Relaxed structures: Zr3Bi on amorphous Al2O3

The learned potential PET-MAD made the oxide and the electrode by melting and quenching. DFT then relaxed the atoms toward forces of 0.1 eV/Å.

A periodic stack of oxide and electrode (Al58Bi12O87Zr34), relaxed in r2SCAN:
191
Lattice="10.5 0 0 0 10.5 0 0 0 27.4745" pbc="T T T"
Al 0.314 0.3 0.257
O 3.634 4.002 0.281
O 8.909 4.192 0.253
Al 2.741 5.67 0.255
O 3.977 1.193 0.532
O 6.273 3.233 0.472
Al 5.72 1.586 0.585
O 1.159 5.042 0.593
O 6.274 5.733 0.593
Al 2.757 2.491 0.686
Al 1.022 8.29 0.864
Al 3.558 9.956 0.892
O 1.81 9.935 1.147
Al 5.641 7.382 1.185
Al 7.431 4.54 1.267
O 9.695 8.057 1.277
Al 10.152 4.879 1.357
O 3.989 6.571 1.443
O 4.904 9.201 1.768
O 10.221 1.003 1.889
O 6.138 1.086 2.21
O 8.758 5.787 2.221
O 2.351 2.394 2.416
O 1.726 7.692 2.567
O 0.121 3.915 2.745
O 6.623 7.426 2.669
Al 8.476 7.746 2.707
O 8.076 9.571 2.66
Al 6.29 9.835 2.733
Al 0.598 2.224 2.857
O 7.341 3.843 2.91
Al 3.19 6.654 3.022
Al 9.281 0.307 3.391
Al 6.516 2.36 3.392
O 2.639 5.034 3.364
Al 3.133 3.373 3.748
Al 8.194 5.218 3.951
O 7.847 1.375 4.103
O 4.818 2.735 4.139
Al 1.033 8.257 4.093
Al 0.81 4.813 4.236
O 10.164 9.372 4.249
O 0.066 1.452 4.333
O 5.859 9.304 4.316
O 8.466 7.093 4.386
O 4.216 7.127 4.459
Al 6.088 7.34 4.456
O 6.543 5.521 4.792
O 0.934 6.579 4.81
O 1.728 3.384 4.899
O 9.617 4.661 4.937
O 2.237 9.014 5.122
Al 1.044 1.931 5.806
O 3.053 1.446 5.872
Al 7.728 1.455 5.895
Al 3.389 7.86 5.891
Al 4.68 2.217 5.968
Al 5.88 9.637 6.027
O 5.982 0.953 6.15
Al 10.019 9.718 6.089
O 7.835 3.179 6.217
Al 8.28 7.21 6.202
O 6.683 7.998 6.191
Al 6.642 4.542 6.332
O 8.529 0.016 6.373
Al 2.676 10.301 6.452
O 0.903 0.212 6.585
Al 0.764 6.776 6.625
O 9.879 7.992 6.625
O 4.226 9.29 6.574
Al 9.389 4.217 6.726
O 5.189 3.677 6.758
O 8.023 5.603 6.903
O 10.46 2.705 7.012
O 2.371 7.168 7.091
O 0.183 5.354 7.422
Zr 10.476 1.995 9.047
Bi 2.976 0.812 9.196
Zr 0.673 5.245 9.529
Bi 8.229 3.897 9.606
Zr 5.177 3.133 10.242
Bi 9.405 9.796 10.341
Bi 4.966 8.118 10.527
Zr 1.617 8.305 10.548
Zr 2.208 3.134 10.951
Zr 8.903 6.771 11.093
Zr 3.457 5.642 11.255
Zr 7.383 1.401 11.41
Zr 4.468 0.361 11.771
Zr 1.39 0.705 11.98
Zr 10.025 3.592 12.114
Zr 0.873 6.143 12.697
Zr 7.151 9.13 12.784
Zr 5.703 6.367 12.964
Bi 7.303 3.86 13.113
Zr 10.35 8.93 13.216
Zr 4.354 3.195 13.341
Zr 3.067 8.34 13.257
Zr 9.05 1.418 13.967
Zr 8.588 6.739 14.131
Zr 6.013 0.837 14.447
Zr 1.481 2.815 14.471
Zr 3.415 5.62 14.791
Zr 3.228 0.39 15.135
Zr 9.599 4.182 15.37
Zr 5.24 8.235 15.482
Zr 6.413 5.008 15.68
Zr 0.994 7.339 15.76
Bi 0.436 10.429 15.782
Zr 8.129 9.421 15.918
Zr 4.109 2.906 16.556
Bi 7.484 2.306 16.706
Bi 1.513 4.493 17.128
Zr 5.392 0.007 17.45
Bi 9.098 6.665 17.356
Bi 4.627 5.84 17.741
Zr 10.317 2.035 17.949
Zr 3.167 8.45 18.204
Zr 6.71 7.87 18.347
Bi 2.709 0.877 18.47
Zr 0.227 9.262 18.551
Bi 7.961 10.394 19.148
O 10.261 2.688 19.983
O 3.525 8.176 20.264
O 6.525 7.244 20.466
Al 10.198 0.922 20.634
O 1.513 4.941 20.58
Al 1.949 8.767 20.874
O 5.666 2.928 21.024
O 0.212 9.52 20.965
Al 4.883 7.5 21.063
O 4.409 5.748 21.223
Al 0.95 3.285 21.254
Al 0.311 6.033 21.28
O 9.414 7.08 21.406
Al 5.618 4.516 21.647
O 1.034 1.513 21.699
Al 7.683 6.866 21.735
Al 2.865 5.107 21.793
O 1.551 7.205 21.88
O 2.587 3.388 22.139
Al 9.481 8.914 22.177
O 6.67 0.37 22.345
O 9.396 0.51 22.36
Al 5.7 1.847 22.37
O 7.036 5.364 22.433
O 5.067 8.582 22.449
O 2.403 9.752 22.382
O 10.472 4.674 22.478
O 7.848 8.349 22.732
Al 0.905 0.2 22.937
O 4.231 1.073 23.164
Al 8.026 1.088 23.304
O 5.014 4.094 23.275
Al 6.551 9.392 23.331
Al 2.947 2.24 23.412
O 7.101 2.584 23.442
Al 3.891 9.592 23.398
O 2.907 5.691 23.52
Al 1.906 7.134 23.597
O 0.059 9.176 23.655
Al 6.814 4.274 24.019
O 1.531 1.344 24.217
Al 10.148 5.117 24.151
O 0.435 6.712 24.508
O 2.867 8.316 24.479
O 7.792 10.359 24.567
O 8.462 4.749 24.739
Al 4.018 4.751 24.651
O 5.333 9.453 24.658
O 2.996 3.254 24.948
Al 10.342 8.346 25.236
O 0.263 3.912 25.349
Al 1.415 2.589 25.496
O 5.714 4.49 25.486
O 8.803 2.086 25.677
O 8.862 7.843 25.904
Al 9.107 3.705 26.045
Al 8.021 0.658 26.106
O 3.749 5.993 26.119
Al 3.197 7.744 26.099
Al 5.712 9.459 26.355
O 0.576 9.271 26.624
O 6.356 0.57 26.786
O 4.058 9.065 26.879
O 1.353 1.867 27.146
Al 5.29 4.546 27.172
O 2.023 7.3 27.304
O 8.97 10.384 27.34
Al 8.57 8.619 27.391
O 6.709 8.415 27.457

A periodic stack of oxide and electrode (Al58Bi12O87Zr34), relaxed in r2SCAN:
191
Lattice="10.5 0 0 0 10.5 0 0 0 27.0355" pbc="T T T"
O 5.112 1.859 0.237
O 4.489 4.733 0.214
O 0.252 6.848 0.174
O 7.324 3.624 0.385
Al 6.283 8.007 0.403
O 6.233 9.708 0.433
O 0.972 1.064 0.633
Al 1.195 2.841 0.663
Al 5.659 3.507 0.715
O 8.02 7.533 0.732
Al 2.942 4.73 1.1
Al 6.095 0.685 1.233
O 4.971 7.328 1.302
O 1.048 8.997 1.305
Al 8.453 2.902 1.448
O 10.207 3.373 1.48
O 7.829 1.192 1.699
O 2.731 3.047 1.651
Al 0.837 7.302 1.972
Al 1.269 0.044 2.1
O 2.123 5.956 2.06
O 5.41 3.517 2.511
Al 8.191 7.166 2.476
O 9.758 6.322 2.581
O 5.167 0.863 2.78
Al 3.863 2.246 2.815
Al 8.56 0.071 2.874
O 2.755 0.49 2.908
Al 10.015 4.55 2.917
O 6.75 6.192 2.911
O 8.342 3.857 2.982
Al 5.11 7.011 2.983
O 10.319 0.256 3.076
O 8.077 8.847 3.151
Al 6.709 4.456 3.382
Al 4.156 10.133 3.599
O 1.29 7.502 3.847
O 5.041 8.591 3.794
Al 2.187 5.863 3.915
O 4.062 5.938 3.944
O 0.923 4.396 3.987
O 3.236 2.919 4.343
O 8.302 0.676 4.514
Al 10.257 0.346 4.895
Al 7.994 8.817 5.022
O 6.803 4.551 5.103
O 0.029 2.036 5.318
Al 1.569 3.02 5.327
O 7.673 7.2 5.366
Al 0.667 8.318 5.38
O 9.628 9.219 5.363
O 1.333 10.02 5.425
O 4.036 10.159 5.388
O 2.356 5.541 5.696
Al 5.168 8.778 5.66
Al 7.157 1.009 5.822
O 5.715 2.017 5.789
Al 4.114 5.766 5.836
Al 4.095 2.642 5.888
O 6.694 9.733 5.867
O 9.413 4.924 5.979
Al 7.832 5.685 6.078
O 4.756 7.275 6.331
Al 2.647 0.109 6.419
O 2.635 1.868 6.442
Al 0.662 5.5 6.422
Al 9.649 3.179 6.468
O 4.656 4.189 6.522
O 8.018 2.433 6.589
Al 6.452 3.562 6.569
O 0.496 7.174 6.621
O 0.839 3.786 6.837
O 7.159 4.906 7.565
O 2.818 9.834 7.923
Bi 5.915 0.959 9.259
Zr 7.336 4.996 9.648
Zr 3.358 9.7 9.766
Bi 5.629 7.464 9.94
Bi 9.307 2.81 10.089
Bi 2.502 6.837 10.184
Bi 9.622 6.92 10.259
Bi 0.121 10.3 10.35
Zr 7.737 9.591 10.8
Bi 3.48 2.213 10.883
Zr 6.622 2.798 11.678
Zr 4.631 5.051 11.704
Zr 5.235 0.143 12.357
Zr 9.268 4.705 12.514
Zr 7.222 6.966 12.579
Zr 2.14 10.344 12.821
Zr 9.072 1.093 12.894
Zr 1.405 6.101 12.897
Zr 4.14 7.83 12.937
Bi 1.111 2.99 13.024
Zr 9.983 8.586 12.999
Zr 7.249 9.237 14.077
Zr 3.874 2.556 14.244
Zr 6.683 4.54 14.209
Zr 6.475 1.426 14.947
Bi 3.715 5.515 14.983
Zr 9.312 6.584 15.091
Zr 9.178 2.896 15.227
Zr 1.595 8.051 15.223
Zr 4.104 10.051 15.219
Zr 1.313 1.243 15.465
Zr 0.954 4.481 15.856
Zr 9.423 10.017 15.924
Zr 6.231 7.015 16.023
Zr 5.81 4.002 16.967
Zr 3.835 1.678 17.222
Bi 7.792 1.641 17.613
Zr 8.68 4.94 17.576
Zr 3.852 7.205 17.582
Zr 6.167 9.683 17.693
Bi 1.7 9.841 17.723
Zr 2.967 4.384 18.02
Bi 8.426 7.843 18.005
Zr 0.739 6.716 18.132
Zr 0.166 2.364 18.211
Zr 6.057 5.908 19.171
O 4.385 7.391 19.896
O 5.864 9.996 19.891
Al 7.986 3.538 19.995
O 9.469 2.523 20.085
O 2.549 4.578 20.201
Al 2.993 6.295 20.283
O 1.436 7.214 20.297
O 1.3 1.832 20.7
O 6.667 2.357 20.736
Al 4.729 8.908 20.691
O 3.114 9.696 20.814
Al 6.831 0.593 20.911
Al 9.386 6.079 20.875
Al 1.541 8.823 20.923
O 3.688 2.163 20.991
O 0.271 10.018 21.009
Al 10.084 1.299 21.208
Al 2.206 3.262 21.211
O 8.494 0.266 21.261
Al 2.634 0.783 21.336
Al 5.149 3.034 21.336
O 5.509 4.749 21.268
O 8.826 7.684 21.318
O 8.195 4.81 21.391
Al 9.283 9.256 21.739
O 3.146 6.376 22.201
O 5.199 8.41 22.299
O 10.456 5.814 22.39
O 6.102 0.413 22.52
Al 6.834 4.759 22.494
O 1.437 8.391 22.673
Al 1.484 6.647 22.822
O 10.236 1.986 22.885
O 2.104 0.521 23.005
O 2.16 3.409 22.994
O 4.962 2.898 23.174
Al 4.57 6.896 23.197
O 7.357 3.27 23.397
O 6.372 6.24 23.373
O 9.689 9.556 23.459
Al 5.535 9.58 23.699
Al 6.31 1.731 23.765
Al 0.969 9.747 23.783
Al 1.39 1.935 23.906
Al 8.938 2.616 23.938
Al 3.62 3.656 24.046
Al 9.972 5.508 24.115
O 7.146 8.946 24.401
O 4.14 5.332 24.492
O 1.115 6.103 24.519
O 4.309 8.289 24.499
O 7.994 1.193 24.565
Al 7.191 7.177 24.602
O 9.758 3.922 24.718
O 5.244 0.588 24.76
Al 8.58 10.031 24.752
O 0.633 0.746 25.022
O 8.873 6.745 25.016
O 3.003 2.373 25.165
O 1.419 8.864 25.298
Al 3.103 8.633 25.76
Al 4.055 1.109 25.946
O 6.105 6.924 25.994
Al 4.555 6.066 26.076
Al 1.469 6.077 26.211
O 9.485 9.425 26.215
O 3.023 6.936 26.425
Al 0.801 10.163 26.458
O 3.179 10.212 26.514
Al 9.343 7.667 26.562
O 1.699 4.428 26.869

A periodic stack of oxide and electrode (Al58Bi12O87Zr34), relaxed in r2SCAN:
191
Lattice="10.5 0 0 0 10.5 0 0 0 27.2846" pbc="T T T"
O 7.753 9.848 0.021
Al 3.517 1.477 0.2
O 4.423 3.025 0.19
O 5.489 7.773 0.427
O 4.854 0.181 0.46
Al 9.119 5.549 0.475
Al 1.921 5.68 0.472
Al 4.214 9.045 0.622
O 8.525 3.845 0.723
Al 6.048 3.453 0.762
Al 9.489 9.8 0.824
Al 6.543 0.255 0.93
O 9.658 1.028 1.012
O 6.957 1.953 0.962
O 0.264 5.282 0.98
O 8.041 6.701 1.022
O 2.143 7.294 1.155
O 0.857 9.582 1.295
Al 1.013 1.04 1.564
O 5.669 5.047 1.637
Al 6.477 6.763 1.652
Al 8.721 2.343 1.756
O 2.867 1.52 2.007
O 2.445 4.745 2.022
O 3.726 9.145 2.315
O 0.187 2.706 2.427
O 9.089 9.096 2.376
Al 0.731 4.403 2.512
O 6.454 9.994 2.541
Al 4.114 4.956 2.596
Al 2.76 7.725 2.756
O 4.104 6.617 3.177
O 0.709 0.399 3.345
O 7.97 2.232 3.31
O 6.755 7.508 3.283
Al 0.17 9.224 3.258
Al 3.504 2.176 3.524
Al 7.735 9.11 3.54
Al 4.883 9.887 3.479
O 4.46 3.69 3.743
O 1.391 8.018 3.813
O 4.905 1.108 3.908
O 10.39 4.859 3.906
Al 0.475 1.953 4.082
Al 6.702 1.571 4.288
O 2.043 2.719 4.441
Al 5.369 7.184 4.391
O 9.39 9.013 4.721
O 4.827 8.756 4.759
O 7.465 0.039 4.858
O 5.708 5.697 5.269
O 2.252 5.804 5.359
O 10.051 1.469 5.491
Al 5.098 4 5.549
O 6.407 2.739 5.591
Al 10.014 5.027 5.568
Al 1.437 7.314 5.555
Al 9.018 0.056 5.703
Al 2.228 4.106 5.753
O 10.291 6.711 6.025
O 8.362 4.684 6.055
O 7.556 7.463 6.311
Al 9.169 8.017 6.268
O 3.705 3.624 6.424
O 0.57 3.819 6.422
Al 7.052 5.851 6.475
O 1.486 8.72 6.537
Al 7.497 3.324 6.879
Al 10.486 2.281 7.126
O 9.443 9.577 7.167
O 6.274 4.54 7.449
O 8.71 2.231 7.484
O 1.055 0.993 7.694
Al 0.747 9.727 7.714
Bi 4.004 1.944 9.647
Zr 8.855 2.45 9.643
Zr 5.873 4.289 9.597
Bi 8.681 5.525 9.705
Zr 1.082 1.209 9.887
Bi 6.147 8.786 10.017
Zr 9.146 9.833 10.194
Bi 1.619 8.577 10.252
Bi 3.282 5.622 10.443
Zr 6.628 1.376 10.865
Zr 0.498 4.171 11.363
Zr 4.109 10.257 11.878
Zr 5.574 6.653 12.196
Zr 9.493 6.955 12.175
Zr 7.647 4.077 12.354
Zr 4.542 3.537 12.459
Zr 9.379 1.511 12.587
Zr 7.72 9.173 12.562
Bi 1.937 1.854 12.68
Zr 0.691 9.622 12.88
Zr 2.04 6.542 13.163
Zr 6.42 1.326 13.719
Zr 10.031 4.797 14.179
Bi 5.425 9.013 14.466
Zr 7.385 6.587 14.615
Zr 2.395 3.842 14.837
Zr 3.809 1.332 14.924
Zr 10.153 7.813 14.979
Zr 8.628 10.245 15.192
Zr 2.606 8.776 15.328
Zr 5.894 3.825 15.447
Zr 4.392 6.062 15.434
Zr 0.85 0.936 15.568
Zr 8.517 2.556 15.626
Zr 1.475 6.211 16.494
Zr 6.059 0.656 16.825
Zr 8.877 5.608 17.035
Bi 0.49 3.446 17.195
Bi 7.842 8.557 17.575
Bi 3.037 0.306 17.73
Zr 3.75 3.842 17.939
Zr 0.506 8.929 17.851
Zr 9.144 0.852 18.185
Bi 3.591 7.167 18.244
Bi 6.812 2.97 18.349
Zr 6.219 5.878 18.523
O 8.495 5.669 19.195
Al 9.591 7.059 19.728
Al 9.527 4.369 19.9
O 0.345 8.36 19.927
O 3.018 3.649 20.015
O 10.44 2.819 20.235
O 0.112 5.658 20.508
O 8.657 0.584 20.578
Al 4.394 4.806 20.632
Al 1.701 2.699 20.793
O 6.28 6.019 20.761
O 8.383 7.858 20.871
O 1.75 1.021 21.167
Al 9.14 2.126 21.243
O 8.341 3.769 21.219
Al 8.615 9.541 21.432
O 3.297 6.002 21.507
Al 1.005 8.679 21.481
Al 1.528 5.579 21.576
O 2.68 9.115 21.717
Al 7.01 4.767 21.806
Al 6.877 7.397 21.834
O 5.468 3.904 21.988
Al 3.013 0.422 22.166
O 1.496 3.882 22.183
O 10.19 9.53 22.318
Al 3.434 7.606 22.447
O 5.217 7.846 22.445
O 1.213 7.125 22.461
O 7.223 9.263 22.538
O 3.491 2.142 22.703
O 9.466 2.037 22.964
O 7.535 6.054 23.003
Al 5.111 2.65 23.266
O 4.216 10.286 23.318
Al 5.668 9.312 23.37
O 6.583 1.777 23.678
Al 2.598 3.599 23.653
O 10.052 5.136 23.878
Al 10.204 3.359 24
Al 8.213 1.439 24.14
O 2.263 5.379 24.099
Al 10.295 9.467 24.068
Al 0.779 6.472 24.196
O 3.135 7.921 24.22
O 9.895 7.697 24.303
Al 8.626 6.358 24.442
O 4.228 3.601 24.514
O 1.274 2.728 24.586
O 1.265 10.244 24.626
O 8.793 10.302 24.678
Al 3.555 9.644 24.996
O 5.369 9.064 25.143
O 8.893 2.739 25.193
Al 3.106 6.436 25.293
O 4.91 6.162 25.447
O 7.528 7.595 25.361
Al 1.721 1.238 25.473
O 3.441 0.885 25.645
Al 5.856 7.537 25.917
Al 8.411 9.013 25.903
O 8.792 5.406 26.003
O 1.383 6.897 26.005
Al 4.613 4.35 26.056
Al 8.088 3.824 26.258
O 6.383 4.031 26.375
O 3.104 5.141 26.636
O 10.016 8.824 26.681
O 2.978 8.979 26.654
O 1.633 1.496 27.205
Al 1.307 8.407 27.174
